Relaxed structures from a DFT study of these cases:
- a 2-atom Au cluster on Ir(111)
- a single Au adatom on Ir(111)
- a 3-atom Au cluster on Ir(111)
- a 4-atom Au cluster on Ir(111)
- a 5-atom Au cluster on Ir(111)
- a 6-atom Au cluster on Ir(111)

They can include metastable forms and reference structures, such as a clean host or a free molecule. Learned potentials proposed many of the starting structures, and made any amorphous part.

A slab (AuIr64), relaxed in r2SCAN+rVV10 with the first 32 atoms held:
65
Lattice="10.8442 0 0 5.4221 9.3913 0 0 0 25.1" pbc="T T F"
Ir 1.356 0.783 2
Ir 4.067 0.783 2
Ir 6.778 0.783 2
Ir 9.489 0.783 2
Ir 2.711 3.13 2
Ir 5.422 3.13 2
Ir 8.133 3.13 2
Ir 10.844 3.13 2
Ir 4.067 5.478 2
Ir 6.778 5.478 2
Ir 9.489 5.478 2
Ir 12.2 5.478 2
Ir 5.422 7.826 2
Ir 8.133 7.826 2
Ir 10.844 7.826 2
Ir 13.555 7.826 2
Ir 2.711 1.565 4.214
Ir 5.422 1.565 4.214
Ir 8.133 1.565 4.214
Ir 10.844 1.565 4.214
Ir 4.067 3.913 4.214
Ir 6.778 3.913 4.214
Ir 9.489 3.913 4.214
Ir 12.2 3.913 4.214
Ir 5.422 6.261 4.214
Ir 8.133 6.261 4.214
Ir 10.844 6.261 4.214
Ir 13.555 6.261 4.214
Ir 6.778 8.609 4.214
Ir 9.489 8.609 4.214
Ir 12.2 8.609 4.214
Ir 14.911 8.609 4.214
Ir 0.012 0.007 6.408
Ir 2.71 0.001 6.396
Ir 5.408 0.006 6.408
Ir 8.132 0 6.388
Ir 1.356 2.346 6.395
Ir 4.064 2.346 6.396
Ir 6.775 2.348 6.392
Ir 9.489 2.348 6.393
Ir 2.71 4.68 6.408
Ir 5.421 4.693 6.392
Ir 8.132 4.695 6.39
Ir 10.843 4.693 6.392
Ir 4.066 7.043 6.388
Ir 6.778 7.044 6.393
Ir 9.486 7.043 6.393
Ir 12.198 7.043 6.389
Ir 1.321 0.763 8.581
Ir 4.102 0.763 8.58
Ir 6.787 0.781 8.564
Ir 9.48 0.782 8.565
Ir 5.436 3.138 8.568
Ir 8.133 3.131 8.565
Ir 10.831 3.139 8.568
Ir 2.711 3.171 8.579
Ir 4.07 5.487 8.564
Ir 6.778 5.478 8.565
Ir 9.489 5.478 8.566
Ir 12.196 5.488 8.565
Ir 5.417 7.819 8.565
Ir 8.134 7.81 8.568
Ir 10.851 7.818 8.565
Ir 13.556 7.827 8.564
Au 2.712 1.566 10.722

A slab (AuIr64), relaxed in RPBE with the first 32 atoms held:
65
Lattice="10.9924 0 0 5.4962 9.5197 0 0 0 25.4431" pbc="T T F"
Ir 1.375 0.794 2.027
Ir 4.122 0.794 2.027
Ir 6.871 0.794 2.027
Ir 9.619 0.794 2.027
Ir 2.748 3.173 2.027
Ir 5.496 3.173 2.027
Ir 8.244 3.173 2.027
Ir 10.992 3.173 2.027
Ir 4.122 5.553 2.027
Ir 6.871 5.553 2.027
Ir 9.619 5.553 2.027
Ir 12.367 5.553 2.027
Ir 5.496 7.933 2.027
Ir 8.244 7.933 2.027
Ir 10.992 7.933 2.027
Ir 13.74 7.933 2.027
Ir 2.748 1.586 4.272
Ir 5.496 1.586 4.272
Ir 8.244 1.586 4.272
Ir 10.992 1.586 4.272
Ir 4.122 3.966 4.272
Ir 6.871 3.966 4.272
Ir 9.619 3.966 4.272
Ir 12.367 3.966 4.272
Ir 5.496 6.347 4.272
Ir 8.244 6.347 4.272
Ir 10.992 6.347 4.272
Ir 13.74 6.347 4.272
Ir 6.871 8.727 4.272
Ir 9.619 8.727 4.272
Ir 12.367 8.727 4.272
Ir 15.115 8.727 4.272
Ir 0.015 0.008 6.493
Ir 2.748 0.002 6.482
Ir 5.482 0.009 6.493
Ir 8.245 0.001 6.473
Ir 1.376 2.379 6.481
Ir 4.121 2.379 6.482
Ir 6.869 2.381 6.476
Ir 9.62 2.381 6.476
Ir 2.748 4.744 6.493
Ir 5.497 4.758 6.476
Ir 8.245 4.76 6.474
Ir 10.993 4.758 6.476
Ir 4.123 7.14 6.472
Ir 6.872 7.141 6.476
Ir 9.617 7.141 6.476
Ir 12.366 7.14 6.472
Ir 1.339 0.773 8.696
Ir 4.157 0.773 8.696
Ir 6.881 0.792 8.677
Ir 9.608 0.792 8.677
Ir 2.748 3.214 8.696
Ir 5.512 3.182 8.679
Ir 8.244 3.174 8.678
Ir 10.977 3.182 8.679
Ir 4.126 5.563 8.677
Ir 6.871 5.553 8.678
Ir 9.618 5.553 8.678
Ir 12.362 5.563 8.677
Ir 5.49 7.925 8.677
Ir 8.244 7.915 8.679
Ir 10.999 7.925 8.677
Ir 13.74 7.933 8.677
Au 2.748 1.586 10.896

A slab (AuIr64), relaxed in PBEsol with the first 32 atoms held:
65
Lattice="10.834 0 0 5.417 9.3825 0 0 0 25.0764" pbc="T T F"
Ir 1.355 0.782 1.998
Ir 4.063 0.782 1.998
Ir 6.772 0.782 1.998
Ir 9.48 0.782 1.998
Ir 2.708 3.127 1.998
Ir 5.417 3.127 1.998
Ir 8.125 3.127 1.998
Ir 10.834 3.127 1.998
Ir 4.063 5.473 1.998
Ir 6.772 5.473 1.998
Ir 9.48 5.473 1.998
Ir 12.188 5.473 1.998
Ir 5.417 7.819 1.998
Ir 8.125 7.819 1.998
Ir 10.834 7.819 1.998
Ir 13.542 7.819 1.998
Ir 2.708 1.564 4.21
Ir 5.417 1.564 4.21
Ir 8.125 1.564 4.21
Ir 10.834 1.564 4.21
Ir 4.063 3.909 4.21
Ir 6.772 3.909 4.21
Ir 9.48 3.909 4.21
Ir 12.189 3.909 4.21
Ir 5.417 6.255 4.21
Ir 8.125 6.255 4.21
Ir 10.834 6.255 4.21
Ir 13.542 6.255 4.21
Ir 6.772 8.601 4.21
Ir 9.48 8.601 4.21
Ir 12.188 8.601 4.21
Ir 14.897 8.601 4.21
Ir 0.011 0.006 6.402
Ir 2.709 0.002 6.394
Ir 5.406 0.007 6.402
Ir 8.126 0.001 6.385
Ir 1.356 2.345 6.393
Ir 4.061 2.345 6.394
Ir 6.77 2.347 6.389
Ir 9.482 2.347 6.388
Ir 2.709 4.679 6.402
Ir 5.418 4.689 6.389
Ir 8.126 4.691 6.386
Ir 10.834 4.689 6.389
Ir 4.064 7.037 6.384
Ir 6.773 7.038 6.388
Ir 9.478 7.038 6.389
Ir 12.188 7.037 6.384
Ir 1.319 0.761 8.571
Ir 4.098 0.762 8.572
Ir 6.781 0.78 8.555
Ir 9.47 0.78 8.555
Ir 5.431 3.135 8.559
Ir 8.125 3.128 8.556
Ir 10.82 3.135 8.56
Ir 2.708 3.168 8.572
Ir 4.066 5.482 8.555
Ir 6.772 5.473 8.556
Ir 9.479 5.473 8.556
Ir 12.184 5.482 8.555
Ir 5.411 7.811 8.555
Ir 8.125 7.803 8.56
Ir 10.84 7.811 8.555
Ir 13.542 7.819 8.555
Au 2.708 1.563 10.703

A slab (Au2Ir64), relaxed in r2SCAN+rVV10 with the first 32 atoms held:
66
Lattice="10.8442 0 0 5.4221 9.3913 0 0 0 25.1" pbc="T T F"
Ir 1.356 0.783 2
Ir 4.067 0.783 2
Ir 6.778 0.783 2
Ir 9.489 0.783 2
Ir 2.711 3.13 2
Ir 5.422 3.13 2
Ir 8.133 3.13 2
Ir 10.844 3.13 2
Ir 4.067 5.478 2
Ir 6.778 5.478 2
Ir 9.489 5.478 2
Ir 12.2 5.478 2
Ir 5.422 7.826 2
Ir 8.133 7.826 2
Ir 10.844 7.826 2
Ir 13.555 7.826 2
Ir 2.711 1.565 4.214
Ir 5.422 1.565 4.214
Ir 8.133 1.565 4.214
Ir 10.844 1.565 4.214
Ir 4.067 3.913 4.214
Ir 6.778 3.913 4.214
Ir 9.489 3.913 4.214
Ir 12.2 3.913 4.214
Ir 5.422 6.261 4.214
Ir 8.133 6.261 4.214
Ir 10.844 6.261 4.214
Ir 13.555 6.261 4.214
Ir 6.778 8.609 4.214
Ir 9.489 8.609 4.214
Ir 12.2 8.609 4.214
Ir 14.911 8.609 4.214
Ir 0.006 0.004 6.396
Ir 2.711 0.002 6.398
Ir 5.409 0.006 6.407
Ir 8.131 0.001 6.386
Ir 4.069 2.346 6.397
Ir 9.489 2.349 6.388
Ir 1.369 2.35 6.414
Ir 6.765 2.356 6.406
Ir 2.715 4.682 6.415
Ir 5.42 4.694 6.398
Ir 8.131 4.697 6.392
Ir 10.846 4.694 6.395
Ir 4.066 7.035 6.396
Ir 6.779 7.042 6.393
Ir 9.486 7.043 6.392
Ir 12.198 7.042 6.388
Ir 4.093 0.746 8.577
Ir 1.318 0.755 8.582
Ir 6.787 0.776 8.562
Ir 9.481 0.783 8.563
Ir 5.466 3.124 8.576
Ir 8.142 3.129 8.564
Ir 10.819 3.135 8.568
Ir 2.673 3.153 8.572
Ir 4.071 5.524 8.582
Ir 6.788 5.486 8.571
Ir 9.487 5.478 8.567
Ir 12.182 5.498 8.568
Ir 5.419 7.828 8.562
Ir 8.131 7.812 8.57
Ir 10.849 7.819 8.565
Ir 13.551 7.833 8.563
Au 2.73 1.523 10.759
Au 4.125 3.926 10.76

A slab (Au2Ir64), relaxed in r2SCAN+rVV10 with the first 32 atoms held:
66
Lattice="10.8442 0 0 5.4221 9.3913 0 0 0 25.1" pbc="T T F"
Ir 1.356 0.783 2
Ir 4.067 0.783 2
Ir 6.778 0.783 2
Ir 9.489 0.783 2
Ir 2.711 3.13 2
Ir 5.422 3.13 2
Ir 8.133 3.13 2
Ir 10.844 3.13 2
Ir 4.067 5.478 2
Ir 6.778 5.478 2
Ir 9.489 5.478 2
Ir 12.2 5.478 2
Ir 5.422 7.826 2
Ir 8.133 7.826 2
Ir 10.844 7.826 2
Ir 13.555 7.826 2
Ir 2.711 1.565 4.214
Ir 5.422 1.565 4.214
Ir 8.133 1.565 4.214
Ir 10.844 1.565 4.214
Ir 4.067 3.913 4.214
Ir 6.778 3.913 4.214
Ir 9.489 3.913 4.214
Ir 12.2 3.913 4.214
Ir 5.422 6.261 4.214
Ir 8.133 6.261 4.214
Ir 10.844 6.261 4.214
Ir 13.555 6.261 4.214
Ir 6.778 8.609 4.214
Ir 9.489 8.609 4.214
Ir 12.2 8.609 4.214
Ir 14.911 8.609 4.214
Ir 8.133 0 6.391
Ir 1.355 2.347 6.388
Ir 4.066 2.348 6.388
Ir 6.778 2.348 6.392
Ir 9.487 2.348 6.392
Ir 2.711 4.695 6.388
Ir 5.427 4.699 6.397
Ir 8.132 4.696 6.394
Ir 10.837 4.699 6.399
Ir 4.067 7.044 6.392
Ir 6.778 7.042 6.395
Ir 9.487 7.043 6.394
Ir 12.198 7.044 6.392
Ir 5.422 9.39 6.392
Ir 8.132 9.384 6.398
Ir 10.844 9.39 6.392
Ir 1.354 0.786 8.564
Ir 4.066 0.785 8.563
Ir 6.776 0.783 8.565
Ir 9.489 0.782 8.565
Ir 2.711 3.13 8.563
Ir 5.419 3.128 8.564
Ir 8.132 3.116 8.567
Ir 10.847 3.127 8.564
Ir 4.063 5.476 8.564
Ir 6.759 5.469 8.581
Ir 9.507 5.467 8.579
Ir 12.203 5.476 8.563
Ir 5.409 7.833 8.568
Ir 8.131 7.846 8.581
Ir 10.855 7.833 8.567
Ir 13.554 7.825 8.565
Au 8.144 6.255 10.747
Au 8.274 6.18 13.235

A slab (Au2Ir64), relaxed in RPBE with the first 32 atoms held:
66
Lattice="10.9924 0 0 5.4962 9.5197 0 0 0 25.4431" pbc="T T F"
Ir 1.375 0.794 2.027
Ir 4.122 0.794 2.027
Ir 6.871 0.794 2.027
Ir 9.619 0.794 2.027
Ir 2.748 3.173 2.027
Ir 5.496 3.173 2.027
Ir 8.244 3.173 2.027
Ir 10.992 3.173 2.027
Ir 4.122 5.553 2.027
Ir 6.871 5.553 2.027
Ir 9.619 5.553 2.027
Ir 12.367 5.553 2.027
Ir 5.496 7.933 2.027
Ir 8.244 7.933 2.027
Ir 10.992 7.933 2.027
Ir 13.74 7.933 2.027
Ir 2.748 1.586 4.272
Ir 5.496 1.586 4.272
Ir 8.244 1.586 4.272
Ir 10.992 1.586 4.272
Ir 4.122 3.966 4.272
Ir 6.871 3.966 4.272
Ir 9.619 3.966 4.272
Ir 12.367 3.966 4.272
Ir 5.496 6.347 4.272
Ir 8.244 6.347 4.272
Ir 10.992 6.347 4.272
Ir 13.74 6.347 4.272
Ir 6.871 8.727 4.272
Ir 9.619 8.727 4.272
Ir 12.367 8.727 4.272
Ir 15.115 8.727 4.272
Ir 0.008 0.005 6.48
Ir 2.749 0.003 6.483
Ir 5.482 0.007 6.491
Ir 8.243 0.001 6.468
Ir 1.39 2.383 6.502
Ir 4.125 2.379 6.484
Ir 6.857 2.389 6.491
Ir 9.619 2.382 6.471
Ir 2.753 4.745 6.502
Ir 5.495 4.758 6.482
Ir 8.243 4.762 6.475
Ir 10.994 4.759 6.477
Ir 4.122 7.131 6.48
Ir 6.872 7.139 6.476
Ir 9.616 7.14 6.475
Ir 12.365 7.139 6.471
Ir 1.336 0.766 8.697
Ir 4.148 0.756 8.692
Ir 6.881 0.787 8.673
Ir 9.61 0.794 8.674
Ir 2.711 3.195 8.695
Ir 5.541 3.169 8.692
Ir 8.254 3.172 8.676
Ir 10.965 3.179 8.678
Ir 4.127 5.6 8.697
Ir 6.883 5.562 8.681
Ir 9.617 5.554 8.679
Ir 12.348 5.573 8.678
Ir 5.493 7.935 8.674
Ir 8.243 7.918 8.681
Ir 10.998 7.926 8.676
Ir 13.736 7.94 8.674
Au 2.761 1.526 10.939
Au 4.186 3.989 10.939

A slab (Au2Ir64), relaxed in PBEsol with the first 32 atoms held:
66
Lattice="10.834 0 0 5.417 9.3825 0 0 0 25.0764" pbc="T T F"
Ir 1.355 0.782 1.998
Ir 4.063 0.782 1.998
Ir 6.772 0.782 1.998
Ir 9.48 0.782 1.998
Ir 2.708 3.127 1.998
Ir 5.417 3.127 1.998
Ir 8.125 3.127 1.998
Ir 10.834 3.127 1.998
Ir 4.063 5.473 1.998
Ir 6.772 5.473 1.998
Ir 9.48 5.473 1.998
Ir 12.188 5.473 1.998
Ir 5.417 7.819 1.998
Ir 8.125 7.819 1.998
Ir 10.834 7.819 1.998
Ir 13.542 7.819 1.998
Ir 2.708 1.564 4.21
Ir 5.417 1.564 4.21
Ir 8.125 1.564 4.21
Ir 10.834 1.564 4.21
Ir 4.063 3.909 4.21
Ir 6.772 3.909 4.21
Ir 9.48 3.909 4.21
Ir 12.189 3.909 4.21
Ir 5.417 6.255 4.21
Ir 8.125 6.255 4.21
Ir 10.834 6.255 4.21
Ir 13.542 6.255 4.21
Ir 6.772 8.601 4.21
Ir 9.48 8.601 4.21
Ir 12.188 8.601 4.21
Ir 14.897 8.601 4.21
Ir 0.006 0.004 6.39
Ir 2.709 0.002 6.395
Ir 5.405 0.005 6.4
Ir 8.124 0.001 6.381
Ir 1.367 2.347 6.41
Ir 4.065 2.344 6.395
Ir 9.48 2.347 6.384
Ir 6.761 2.353 6.4
Ir 2.714 4.68 6.41
Ir 5.415 4.69 6.395
Ir 8.124 4.693 6.388
Ir 10.836 4.69 6.39
Ir 4.063 7.03 6.39
Ir 6.773 7.036 6.389
Ir 9.477 7.037 6.388
Ir 12.187 7.036 6.383
Ir 4.09 0.746 8.568
Ir 1.317 0.755 8.575
Ir 6.782 0.776 8.552
Ir 9.472 0.782 8.552
Ir 5.461 3.122 8.568
Ir 8.135 3.126 8.555
Ir 10.808 3.133 8.558
Ir 2.669 3.15 8.564
Ir 4.067 5.518 8.574
Ir 6.782 5.481 8.562
Ir 9.479 5.474 8.557
Ir 12.171 5.493 8.558
Ir 5.414 7.821 8.553
Ir 8.124 7.805 8.562
Ir 10.84 7.812 8.555
Ir 13.538 7.825 8.552
Au 2.731 1.525 10.739
Au 4.112 3.912 10.74

A slab (Au2Ir64), relaxed in RPBE with the first 32 atoms held:
66
Lattice="10.9924 0 0 5.4962 9.5197 0 0 0 25.4431" pbc="T T F"
Ir 1.375 0.794 2.027
Ir 4.122 0.794 2.027
Ir 6.871 0.794 2.027
Ir 9.619 0.794 2.027
Ir 2.748 3.173 2.027
Ir 5.496 3.173 2.027
Ir 8.244 3.173 2.027
Ir 10.992 3.173 2.027
Ir 4.122 5.553 2.027
Ir 6.871 5.553 2.027
Ir 9.619 5.553 2.027
Ir 12.367 5.553 2.027
Ir 5.496 7.933 2.027
Ir 8.244 7.933 2.027
Ir 10.992 7.933 2.027
Ir 13.74 7.933 2.027
Ir 2.748 1.586 4.272
Ir 5.496 1.586 4.272
Ir 8.244 1.586 4.272
Ir 10.992 1.586 4.272
Ir 4.122 3.966 4.272
Ir 6.871 3.966 4.272
Ir 9.619 3.966 4.272
Ir 12.367 3.966 4.272
Ir 5.496 6.347 4.272
Ir 8.244 6.347 4.272
Ir 10.992 6.347 4.272
Ir 13.74 6.347 4.272
Ir 6.871 8.727 4.272
Ir 9.619 8.727 4.272
Ir 12.367 8.727 4.272
Ir 15.115 8.727 4.272
Ir 5.497 -0.001 6.476
Ir 8.245 0 6.475
Ir 1.374 2.38 6.472
Ir 4.122 2.38 6.472
Ir 6.871 2.381 6.476
Ir 9.618 2.381 6.476
Ir 2.748 4.76 6.472
Ir 5.504 4.764 6.484
Ir 8.245 4.762 6.48
Ir 10.984 4.765 6.485
Ir 4.123 7.141 6.476
Ir 6.872 7.139 6.481
Ir 9.617 7.139 6.48
Ir 12.366 7.14 6.476
Ir 5.496 9.519 6.476
Ir 8.245 9.511 6.484
Ir 1.374 0.797 8.675
Ir 4.123 0.797 8.676
Ir 6.87 0.794 8.677
Ir 9.619 0.794 8.678
Ir 2.748 3.173 8.676
Ir 5.494 3.171 8.675
Ir 8.244 3.158 8.678
Ir 10.996 3.17 8.675
Ir 6.855 5.545 8.699
Ir 9.635 5.544 8.698
Ir 4.119 5.552 8.675
Ir 12.371 5.552 8.675
Ir 5.483 7.941 8.679
Ir 11.006 7.941 8.678
Ir 13.741 7.933 8.677
Ir 8.244 7.951 8.7
Au 8.254 6.341 10.936
Au 8.328 6.292 13.489

A slab (Au2Ir64), relaxed in PBEsol with the first 32 atoms held:
66
Lattice="10.834 0 0 5.417 9.3825 0 0 0 25.0764" pbc="T T F"
Ir 1.355 0.782 1.998
Ir 4.063 0.782 1.998
Ir 6.772 0.782 1.998
Ir 9.48 0.782 1.998
Ir 2.708 3.127 1.998
Ir 5.417 3.127 1.998
Ir 8.125 3.127 1.998
Ir 10.834 3.127 1.998
Ir 4.063 5.473 1.998
Ir 6.772 5.473 1.998
Ir 9.48 5.473 1.998
Ir 12.188 5.473 1.998
Ir 5.417 7.819 1.998
Ir 8.125 7.819 1.998
Ir 10.834 7.819 1.998
Ir 13.542 7.819 1.998
Ir 2.708 1.564 4.21
Ir 5.417 1.564 4.21
Ir 8.125 1.564 4.21
Ir 10.834 1.564 4.21
Ir 4.063 3.909 4.21
Ir 6.772 3.909 4.21
Ir 9.48 3.909 4.21
Ir 12.189 3.909 4.21
Ir 5.417 6.255 4.21
Ir 8.125 6.255 4.21
Ir 10.834 6.255 4.21
Ir 13.542 6.255 4.21
Ir 6.772 8.601 4.21
Ir 9.48 8.601 4.21
Ir 12.188 8.601 4.21
Ir 14.897 8.601 4.21
Ir 8.126 0 6.386
Ir 1.355 2.346 6.384
Ir 4.063 2.346 6.384
Ir 6.772 2.346 6.388
Ir 9.479 2.346 6.388
Ir 2.709 4.691 6.384
Ir 5.423 4.695 6.393
Ir 8.126 4.693 6.392
Ir 10.828 4.695 6.394
Ir 4.064 7.038 6.388
Ir 6.773 7.036 6.393
Ir 9.478 7.036 6.392
Ir 12.187 7.038 6.388
Ir 5.417 9.381 6.388
Ir 8.126 9.376 6.393
Ir 10.834 9.382 6.388
Ir 1.354 0.786 8.553
Ir 4.064 0.786 8.554
Ir 6.771 0.782 8.555
Ir 9.48 0.782 8.556
Ir 2.709 3.128 8.554
Ir 5.414 3.125 8.553
Ir 8.126 3.114 8.559
Ir 10.838 3.125 8.553
Ir 4.059 5.472 8.553
Ir 6.755 5.464 8.575
Ir 9.498 5.463 8.574
Ir 12.193 5.472 8.553
Ir 5.405 7.826 8.559
Ir 8.125 7.838 8.575
Ir 10.847 7.826 8.559
Ir 13.543 7.819 8.555
Au 8.132 6.251 10.736
Au 8.171 6.229 13.224

A slab (Au3Ir64), relaxed in r2SCAN+rVV10 with the first 32 atoms held:
67
Lattice="10.8442 0 0 5.4221 9.3913 0 0 0 25.1" pbc="T T F"
Ir 1.356 0.783 2
Ir 4.067 0.783 2
Ir 6.778 0.783 2
Ir 9.489 0.783 2
Ir 2.711 3.13 2
Ir 5.422 3.13 2
Ir 8.133 3.13 2
Ir 10.844 3.13 2
Ir 4.067 5.478 2
Ir 6.778 5.478 2
Ir 9.489 5.478 2
Ir 12.2 5.478 2
Ir 5.422 7.826 2
Ir 8.133 7.826 2
Ir 10.844 7.826 2
Ir 13.555 7.826 2
Ir 2.711 1.565 4.214
Ir 5.422 1.565 4.214
Ir 8.133 1.565 4.214
Ir 10.844 1.565 4.214
Ir 4.067 3.913 4.214
Ir 6.778 3.913 4.214
Ir 9.489 3.913 4.214
Ir 12.2 3.913 4.214
Ir 5.422 6.261 4.214
Ir 8.133 6.261 4.214
Ir 10.844 6.261 4.214
Ir 13.555 6.261 4.214
Ir 6.778 8.609 4.214
Ir 9.489 8.609 4.214
Ir 12.2 8.609 4.214
Ir 14.911 8.609 4.214
Ir 2.711 -0.001 6.39
Ir 5.422 -0.001 6.39
Ir 1.359 2.354 6.402
Ir 4.066 2.364 6.43
Ir 6.773 2.353 6.402
Ir 9.488 2.354 6.402
Ir 2.711 4.698 6.398
Ir 5.421 4.698 6.398
Ir 8.133 4.695 6.398
Ir 10.844 4.694 6.398
Ir 4.066 7.028 6.406
Ir 6.779 7.029 6.405
Ir 9.488 7.037 6.394
Ir 12.197 7.029 6.405
Ir 5.423 9.389 6.385
Ir 13.554 9.389 6.385
Ir 1.349 0.76 8.565
Ir 4.067 0.753 8.567
Ir 6.784 0.76 8.566
Ir 9.489 0.771 8.562
Ir 2.704 3.089 8.575
Ir 5.429 3.089 8.575
Ir 8.162 3.111 8.581
Ir 10.815 3.111 8.581
Ir 4.066 5.517 8.578
Ir 6.794 5.519 8.575
Ir 9.488 5.487 8.578
Ir 12.183 5.519 8.575
Ir 5.421 7.837 8.562
Ir 8.136 7.833 8.566
Ir 10.841 7.833 8.566
Ir 13.555 7.837 8.562
Au 4.067 3.989 10.832
Au 6.791 3.962 10.764
Au 12.187 3.961 10.764

A slab (Au3Ir64), relaxed in r2SCAN+rVV10 with the first 32 atoms held:
67
Lattice="10.8442 0 0 5.4221 9.3913 0 0 0 25.1" pbc="T T F"
Ir 1.356 0.783 2
Ir 4.067 0.783 2
Ir 6.778 0.783 2
Ir 9.489 0.783 2
Ir 2.711 3.13 2
Ir 5.422 3.13 2
Ir 8.133 3.13 2
Ir 10.844 3.13 2
Ir 4.067 5.478 2
Ir 6.778 5.478 2
Ir 9.489 5.478 2
Ir 12.2 5.478 2
Ir 5.422 7.826 2
Ir 8.133 7.826 2
Ir 10.844 7.826 2
Ir 13.555 7.826 2
Ir 2.711 1.565 4.214
Ir 5.422 1.565 4.214
Ir 8.133 1.565 4.214
Ir 10.844 1.565 4.214
Ir 4.067 3.913 4.214
Ir 6.778 3.913 4.214
Ir 9.489 3.913 4.214
Ir 12.2 3.913 4.214
Ir 5.422 6.261 4.214
Ir 8.133 6.261 4.214
Ir 10.844 6.261 4.214
Ir 13.555 6.261 4.214
Ir 6.778 8.609 4.214
Ir 9.489 8.609 4.214
Ir 12.2 8.609 4.214
Ir 14.911 8.609 4.214
Ir 2.71 0.003 6.394
Ir 1.358 2.345 6.394
Ir 4.062 2.345 6.394
Ir 6.774 2.34 6.395
Ir 9.489 2.34 6.394
Ir 5.414 4.697 6.395
Ir 8.132 4.695 6.383
Ir 10.85 4.697 6.395
Ir 13.554 4.698 6.4
Ir 6.771 7.048 6.394
Ir 9.493 7.048 6.395
Ir 12.205 7.046 6.416
Ir 14.903 7.046 6.416
Ir 10.845 9.389 6.4
Ir 13.554 9.384 6.416
Ir 16.263 9.389 6.4
Ir 13.555 7.826 8.547
Ir 1.366 0.789 8.574
Ir 4.055 0.789 8.574
Ir 6.756 0.831 8.581
Ir 9.51 0.83 8.581
Ir 2.711 3.117 8.574
Ir 5.425 3.132 8.563
Ir 8.133 3.139 8.559
Ir 10.841 3.132 8.562
Ir 4.097 5.435 8.581
Ir 12.169 5.436 8.582
Ir 6.785 5.474 8.559
Ir 9.482 5.474 8.56
Ir 5.474 7.821 8.581
Ir 8.133 7.822 8.562
Ir 10.792 7.821 8.582
Au 13.556 6.194 10.785
Au 12.143 8.642 10.786
Au 14.969 8.642 10.785

A slab (Au3Ir64), relaxed in r2SCAN+rVV10 with the first 32 atoms held:
67
Lattice="10.8442 0 0 5.4221 9.3913 0 0 0 25.1" pbc="T T F"
Ir 1.356 0.783 2
Ir 4.067 0.783 2
Ir 6.778 0.783 2
Ir 9.489 0.783 2
Ir 2.711 3.13 2
Ir 5.422 3.13 2
Ir 8.133 3.13 2
Ir 10.844 3.13 2
Ir 4.067 5.478 2
Ir 6.778 5.478 2
Ir 9.489 5.478 2
Ir 12.2 5.478 2
Ir 5.422 7.826 2
Ir 8.133 7.826 2
Ir 10.844 7.826 2
Ir 13.555 7.826 2
Ir 2.711 1.565 4.214
Ir 5.422 1.565 4.214
Ir 8.133 1.565 4.214
Ir 10.844 1.565 4.214
Ir 4.067 3.913 4.214
Ir 6.778 3.913 4.214
Ir 9.489 3.913 4.214
Ir 12.2 3.913 4.214
Ir 5.422 6.261 4.214
Ir 8.133 6.261 4.214
Ir 10.844 6.261 4.214
Ir 13.555 6.261 4.214
Ir 6.778 8.609 4.214
Ir 9.489 8.609 4.214
Ir 12.2 8.609 4.214
Ir 14.911 8.609 4.214
Ir 2.709 0 6.393
Ir 6.779 2.347 6.387
Ir 9.491 2.347 6.393
Ir 12.197 2.349 6.398
Ir 4.057 2.352 6.403
Ir 2.715 4.693 6.394
Ir 5.414 4.702 6.403
Ir 8.134 4.696 6.39
Ir 10.854 4.693 6.41
Ir 6.776 7.045 6.393
Ir 9.492 7.042 6.397
Ir 12.206 7.036 6.41
Ir 14.908 7.045 6.398
Ir 5.424 9.39 6.394
Ir 10.844 9.39 6.39
Ir 13.557 9.39 6.393
Ir 1.357 0.769 8.572
Ir 4.073 0.778 8.565
Ir 6.777 0.785 8.563
Ir 9.487 0.783 8.563
Ir 2.731 3.099 8.575
Ir 5.429 3.126 8.563
Ir 8.132 3.131 8.562
Ir 10.824 3.11 8.591
Ir 4.103 5.476 8.575
Ir 6.785 5.475 8.564
Ir 9.469 5.481 8.57
Ir 12.166 5.498 8.563
Ir 5.434 7.831 8.572
Ir 8.135 7.825 8.567
Ir 10.832 7.842 8.57
Ir 13.562 7.854 8.591
Au 12.164 3.831 10.771
Au 13.61 6.334 10.771
Au 13.177 4.915 12.916

A slab (Au3Ir64), relaxed in RPBE with the first 32 atoms held:
67
Lattice="10.9924 0 0 5.4962 9.5197 0 0 0 25.4431" pbc="T T F"
Ir 1.375 0.794 2.027
Ir 4.122 0.794 2.027
Ir 6.871 0.794 2.027
Ir 9.619 0.794 2.027
Ir 2.748 3.173 2.027
Ir 5.496 3.173 2.027
Ir 8.244 3.173 2.027
Ir 10.992 3.173 2.027
Ir 4.122 5.553 2.027
Ir 6.871 5.553 2.027
Ir 9.619 5.553 2.027
Ir 12.367 5.553 2.027
Ir 5.496 7.933 2.027
Ir 8.244 7.933 2.027
Ir 10.992 7.933 2.027
Ir 13.74 7.933 2.027
Ir 2.748 1.586 4.272
Ir 5.496 1.586 4.272
Ir 8.244 1.586 4.272
Ir 10.992 1.586 4.272
Ir 4.122 3.966 4.272
Ir 6.871 3.966 4.272
Ir 9.619 3.966 4.272
Ir 12.367 3.966 4.272
Ir 5.496 6.347 4.272
Ir 8.244 6.347 4.272
Ir 10.992 6.347 4.272
Ir 13.74 6.347 4.272
Ir 6.871 8.727 4.272
Ir 9.619 8.727 4.272
Ir 12.367 8.727 4.272
Ir 15.115 8.727 4.272
Ir 2.748 0 6.472
Ir 5.496 0 6.472
Ir 1.38 2.387 6.489
Ir 4.122 2.399 6.518
Ir 6.865 2.387 6.489
Ir 9.618 2.388 6.487
Ir 2.749 4.762 6.484
Ir 5.496 4.762 6.484
Ir 8.244 4.759 6.482
Ir 10.993 4.759 6.482
Ir 4.122 7.124 6.489
Ir 6.872 7.124 6.488
Ir 9.618 7.135 6.476
Ir 12.365 7.124 6.488
Ir 5.497 9.518 6.467
Ir 13.74 9.518 6.467
Ir 1.368 0.768 8.674
Ir 4.122 0.762 8.676
Ir 6.877 0.768 8.674
Ir 9.618 0.78 8.672
Ir 2.74 3.133 8.696
Ir 5.505 3.133 8.696
Ir 8.273 3.153 8.694
Ir 10.963 3.153 8.694
Ir 4.122 5.593 8.691
Ir 6.889 5.594 8.69
Ir 9.618 5.565 8.686
Ir 12.348 5.594 8.69
Ir 5.496 7.945 8.673
Ir 8.248 7.941 8.676
Ir 10.989 7.941 8.676
Ir 13.741 7.945 8.673
Au 6.902 4.016 10.943
Au 12.335 4.016 10.943
Au 4.122 4.038 11.011
